Relaxed structures: Im-3m Li(100) on Pnma Ir2Si(100)

5 cells of Li(100) on 2 of Ir2Si(100), with [012] along [001]; the film is strained by +2.4% and −1.6% in the plane and −0.4% along its normal. The learned potential PET-MAD placed the film on the substrate, for up to three pairs of terminations. DFT then relaxed up to 6 Å on each side of the interface, with the rest of the substrate held and the rest of the film rigid, and the same atoms of each slab alone.

The interface (Ir40Li35Si20), relaxed in r2SCAN+rVV10:
95
Lattice="0 7.6457 0 -7.9528 0 0 0 0 36" pbc="T T F"
Ir -4.964 2.052 6.545
Ir -0.987 2.052 6.545
Si -6.955 3.178 7.322
Si -2.979 3.178 7.322
Ir -6.955 0.497 7.481
Ir -2.978 0.497 7.481
Si -4.968 6.734 7.64
Si -0.992 6.734 7.64
Ir -4.968 4.365 8.068
Ir -0.992 4.365 8.068
Ir -4.967 1.531 9.021
Ir -0.991 1.531 9.021
Ir -6.956 5.991 9.112
Ir -2.979 5.991 9.112
Ir -6.958 3.302 9.847
Ir -2.982 3.302 9.847
Si -6.957 0.639 10.02
Si -2.981 0.639 10.02
Si -4.971 4.63 10.466
Si -0.994 4.63 10.466
Ir -4.971 7.058 10.804
Ir -0.994 7.058 10.804
Ir -4.969 2.298 11.534
Ir -0.993 2.298 11.534
Ir -6.958 5.354 11.76
Ir -2.982 5.354 11.76
Ir -6.959 0.564 12.474
Ir -2.982 0.564 12.474
Si -6.959 3.05 12.711
Si -2.982 3.05 12.711
Si -4.971 6.873 13.176
Si -0.994 6.873 13.176
Ir -4.971 4.387 13.414
Ir -0.994 4.387 13.414
Ir -4.969 1.499 14.115
Ir -0.997 1.502 14.111
Ir -6.952 6.121 14.385
Ir -2.986 6.12 14.381
Ir -6.958 3.247 15.093
Ir -2.985 3.242 15.088
Si -6.957 0.798 15.431
Si -2.984 0.802 15.454
Si -4.973 4.59 15.825
Si -0.994 4.572 15.824
Ir -4.963 7.08 16.085
Ir -0.996 7.078 16.055
Ir -1 2.24 16.71
Ir -4.967 2.258 16.707
Ir -6.969 5.365 16.999
Ir -2.976 5.357 16.989
Ir -6.952 0.54 17.824
Ir -2.983 0.524 17.863
Si -6.958 2.994 17.925
Si -2.989 3.007 17.939
Si -1.004 6.799 18.513
Ir -4.985 4.311 18.581
Ir -0.988 4.264 18.582
Si -4.978 6.855 18.596
Li -4.973 1.812 19.138
Li -0.978 1.71 19.172
Ir -2.976 5.87 19.664
Ir -7.002 6.003 19.669
Li -2.659 3.326 20.416
Li -7.054 3.478 20.361
Li -3.315 0.598 20.467
Li -6.767 0.77 20.519
Li -1.186 7.329 21.04
Li -4.719 4.134 21.062
Li -0.901 4.914 21.129
Li -5.065 6.464 21.216
Li -2.949 5.752 22.656
Li -1.216 2.33 22.77
Li -7.318 6.875 22.773
Li -4.625 1.336 22.87
Li -6.418 4.135 23.046
Li -2.15 0.276 24.615
Li -6.922 1.805 24.615
Li -3.741 3.334 24.615
Li -0.56 4.864 24.615
Li -5.332 6.393 24.615
Li -4.538 1.043 26.293
Li -1.357 2.572 26.293
Li -6.129 4.101 26.293
Li -2.948 5.63 26.293
Li -7.72 7.159 26.293
Li -2.153 0.284 27.957
Li -6.925 1.814 27.957
Li -3.744 3.343 27.957
Li -0.562 4.872 27.957
Li -5.334 6.401 27.957
Li -4.543 1.051 29.797
Li -1.362 2.58 29.797
Li -6.133 4.109 29.797
Li -2.952 5.638 29.797
Li -7.724 7.167 29.797

The strained slab of Im-3m Li(100) alone (Li35), relaxed in r2SCAN+rVV10:
35
Lattice="0 7.6457 0 -7.9528 0 0 0 0 24" pbc="T T F"
Li -4.536 1.039 6.817
Li -1.355 2.568 6.817
Li -6.126 4.098 6.817
Li -2.945 5.627 6.817
Li -7.717 7.156 6.817
Li -2.147 0.273 8.657
Li -6.918 1.802 8.657
Li -3.737 3.331 8.657
Li -0.556 4.86 8.657
Li -5.328 6.389 8.657
Li -4.531 1.032 10.323
Li -1.349 2.562 10.323
Li -6.121 4.091 10.323
Li -2.94 5.62 10.323
Li -7.712 7.149 10.323
Li -2.143 0.265 12.001
Li -6.915 1.794 12.001
Li -3.734 3.323 12.001
Li -0.553 4.853 12.001
Li -5.324 6.382 12.001
Li -4.531 1.032 13.679
Li -1.35 2.561 13.679
Li -6.122 4.09 13.679
Li -2.941 5.619 13.679
Li -7.712 7.148 13.679
Li -2.146 0.274 15.343
Li -6.918 1.803 15.343
Li -3.736 3.332 15.343
Li -0.555 4.861 15.343
Li -5.327 6.39 15.343
Li -4.536 1.04 17.183
Li -1.354 2.569 17.183
Li -6.126 4.098 17.183
Li -2.945 5.627 17.183
Li -7.717 7.156 17.183

The interface (Ir40Li35Si20), relaxed in r2SCAN+rVV10:
95
Lattice="0 7.6457 0 -7.9528 0 0 0 0 36" pbc="T T F"
Ir -6.957 0.569 6.555
Ir -2.981 0.569 6.555
Si -6.956 2.973 6.61
Si -2.98 2.973 6.61
Si -4.97 6.789 6.917
Si -0.993 6.789 6.917
Ir -4.967 4.246 7.242
Ir -0.991 4.246 7.242
Ir -4.967 1.667 8.021
Ir -0.991 1.667 8.021
Ir -6.956 5.964 8.136
Ir -2.98 5.964 8.136
Si -6.958 0.666 9.019
Si -2.982 0.666 9.019
Ir -6.958 3.304 9.043
Ir -2.981 3.304 9.043
Si -4.971 4.645 9.602
Si -0.994 4.645 9.602
Ir -4.97 7.104 9.805
Ir -0.994 7.104 9.805
Ir -4.968 2.278 10.617
Ir -0.992 2.278 10.617
Ir -6.958 5.41 10.826
Ir -2.982 5.41 10.826
Ir -6.959 0.564 11.528
Ir -2.982 0.564 11.528
Si -6.959 3.05 11.765
Si -2.982 3.05 11.765
Si -4.971 6.873 12.231
Si -0.994 6.873 12.231
Ir -4.971 4.387 12.468
Ir -0.994 4.387 12.468
Ir -4.971 1.534 13.19
Ir -0.994 1.534 13.19
Ir -6.957 6.154 13.447
Ir -2.983 6.152 13.453
Ir -6.962 3.226 14.141
Ir -2.984 3.231 14.135
Si -6.962 0.814 14.5
Si -2.98 0.811 14.493
Si -4.974 4.529 14.904
Si -0.993 4.539 14.894
Ir -4.978 7.11 15.182
Ir -0.989 7.112 15.19
Ir -4.963 2.245 15.796
Ir -1.016 2.221 15.779
Ir -6.941 5.358 15.96
Ir -3.003 5.354 15.98
Ir -2.987 0.477 16.882
Ir -6.968 0.563 16.893
Si -3.001 2.895 17.353
Ir -0.974 4.37 17.436
Si -6.947 2.873 17.601
Ir -4.984 4.348 17.571
Si -4.961 6.955 17.774
Si -1.008 7.125 17.84
Ir -4.934 1.721 18.445
Ir -1.058 1.861 18.469
Ir -7.04 5.912 18.548
Ir -2.892 5.802 18.625
Li -2.96 0.48 19.478
Li -6.993 0.695 19.519
Li -3.424 3.406 19.764
Li -0.86 4.364 19.896
Li -5.052 5.715 19.966
Li -6.383 3.386 20.075
Li -0.847 6.924 20.395
Li -4.884 0.795 21.004
Li -1.515 2.038 21.073
Li -3.006 5.632 21.35
Li -6.571 5.998 22.159
Li -7.326 1.548 22.677
Li -4.294 3.152 22.67
Li -1.041 4.477 22.893
Li -2.614 0.137 22.972
Li -5.072 0.807 24.48
Li -1.891 2.336 24.48
Li -6.662 3.865 24.48
Li -3.481 5.394 24.48
Li -0.3 6.923 24.48
Li -2.688 0.044 26.158
Li -7.46 1.573 26.158
Li -4.279 3.103 26.158
Li -1.098 4.632 26.158
Li -5.869 6.161 26.158
Li -5.075 0.815 27.822
Li -1.893 2.344 27.822
Li -6.665 3.873 27.822
Li -3.484 5.402 27.822
Li -0.303 6.931 27.822
Li -2.693 0.052 29.662
Li -7.464 1.581 29.662
Li -4.283 3.11 29.662
Li -1.102 4.639 29.662
Li -5.874 6.169 29.662

The interface (Ir40Li35Si20), relaxed in r2SCAN+rVV10:
95
Lattice="0 7.6457 0 -7.9528 0 0 0 0 38.4" pbc="T T F"
Ir -6.954 5.41 7.63
Ir -2.977 5.41 7.63
Si -4.969 6.745 7.93
Si -0.992 6.745 7.93
Ir -6.963 0.421 8.394
Ir -2.986 0.421 8.394
Si -6.954 2.892 8.383
Si -2.978 2.892 8.383
Ir -4.965 4.162 9.03
Ir -0.988 4.162 9.03
Ir -4.967 1.65 9.875
Ir -0.991 1.65 9.875
Ir -6.955 5.936 10.101
Ir -2.978 5.936 10.101
Si -6.957 0.639 10.852
Si -2.981 0.639 10.852
Ir -6.958 3.295 10.889
Ir -2.982 3.295 10.889
Si -4.97 4.69 11.361
Si -0.994 4.69 11.361
Ir -4.97 7.099 11.701
Ir -0.993 7.099 11.701
Ir -4.969 2.276 12.463
Ir -0.993 2.276 12.463
Ir -6.957 5.395 12.707
Ir -2.981 5.395 12.707
Ir -6.959 0.564 13.386
Ir -2.982 0.564 13.386
Si -6.959 3.05 13.623
Si -2.982 3.05 13.623
Si -4.971 6.873 14.089
Si -0.994 6.873 14.089
Ir -4.971 4.387 14.326
Ir -0.994 4.387 14.326
Ir -4.969 1.533 15.036
Ir -0.997 1.534 15.034
Ir -6.959 6.14 15.272
Ir -2.986 6.143 15.272
Ir -6.96 3.198 16.025
Ir -2.982 3.2 16.009
Si -6.964 0.801 16.333
Si -2.984 0.804 16.356
Si -4.981 4.454 16.834
Si -0.99 4.459 16.824
Ir -4.977 7.11 16.913
Ir -0.995 7.108 16.906
Ir -4.939 2.163 17.673
Ir -1.024 2.158 17.68
Ir -6.954 5.399 17.815
Ir -2.994 5.368 17.809
Ir -2.993 0.293 18.733
Ir -6.972 0.355 18.716
Si -0.997 6.779 19.342
Si -2.998 2.797 19.358
Ir -0.976 4.271 19.434
Si -4.985 6.758 19.368
Si -6.992 2.73 19.545
Ir -5.004 4.258 19.488
Ir -4.966 1.543 20.296
Ir -1.067 1.573 20.323
Li -2.955 5.425 20.4
Li -6.983 5.56 20.419
Li -7.021 0.57 21.302
Li -3.02 0.482 21.412
Li -6.029 3.414 21.788
Li -3.288 3.023 21.853
Li -0.672 3.681 21.863
Li -4.851 5.906 22.038
Li -1.042 6.536 22.013
Li -5.307 1.061 22.938
Li -0.751 1.467 23.399
Li -6.882 6.13 24.121
Li -2.159 4.785 24.159
Li -3.332 7.607 24.268
Li -5.089 3.386 24.384
Li -5.964 0.892 25.871
Li -2.783 2.421 25.871
Li -7.555 3.95 25.871
Li -4.374 5.479 25.871
Li -1.193 7.008 25.871
Li -3.581 0.129 27.548
Li -0.4 1.659 27.548
Li -5.171 3.188 27.548
Li -1.99 4.717 27.548
Li -6.762 6.246 27.548
Li -5.967 0.9 29.213
Li -2.786 2.429 29.213
Li -7.558 3.958 29.213
Li -4.377 5.487 29.213
Li -1.196 7.017 29.213
Li -3.585 0.137 31.052
Li -0.404 1.666 31.052
Li -5.176 3.195 31.052
Li -1.994 4.725 31.052
Li -6.766 6.254 31.052
